Crystal record: Hf3AsPS3 (P-6)

Hf3AsPS3 was derived from Hf3As2S3 (P-62m; itself a randomly generated crystal) by replacing 50% of the As by P in an ordered pattern.

The geometry is from PBEsol (our DFT code, 420 eV cutoff) under symmetry constraints. Values from the machine-learned potential PET-OMAD-S and revPBE (GPAW) follow a separate relaxation.

Computing times, on virtual CPUs of a shared Intel Xeon (Granite Rapids) server
Method | k-points | One run
PBEsol (our DFT code) | 6×6×10 | 1.9 min on 1 CPU
revPBE (GPAW) | 6×6×10 | not given
PET-OMAD-S | n/a | under 1 s on 1 CPU
One run is the wall time to compute the 8-atom cell from scratch, at fixed geometry with those k-points, plus any analysis of its bands, orbitals and charges, which differs between methods.

The density of states is a broadened average over interpolated bands, and can be 20% or more from the value at the Fermi level itself. The formation energy's elemental references include orthorhombic P and the S8 molecule.

The crystal is hexagonal (P-6). Its primitive cell in POSCAR format:
Hf3AsPS3
1.0
7.0734 0 0
-3.5367 6.1257 0
0 0 3.5509
S P As Hf
3 1 1 3
Direct
0.2522 0.2476 0.5
0.7524 0.0045 0.5
0.9955 0.7478 0.5
0.3333 0.6667 0
0.6667 0.3333 0
0.5964 0.607 0.5
0.0106 0.4036 0.5
0.393 0.9894 0.5

Property | PBEsol | PET-OMAD-S | revPBE
Formation energy (eV/atom) | −1.180 | −1.179 | −1.059
Volume per atom (Å³) | 19.23 | 19.27 | 20.44
Density of states within 0.4 eV of E_F (states/eV per atom) | 0.19 | n/a | 0.17

It has no band gap in PBEsol.

At 0 K, PBEsol finds it unstable against strain.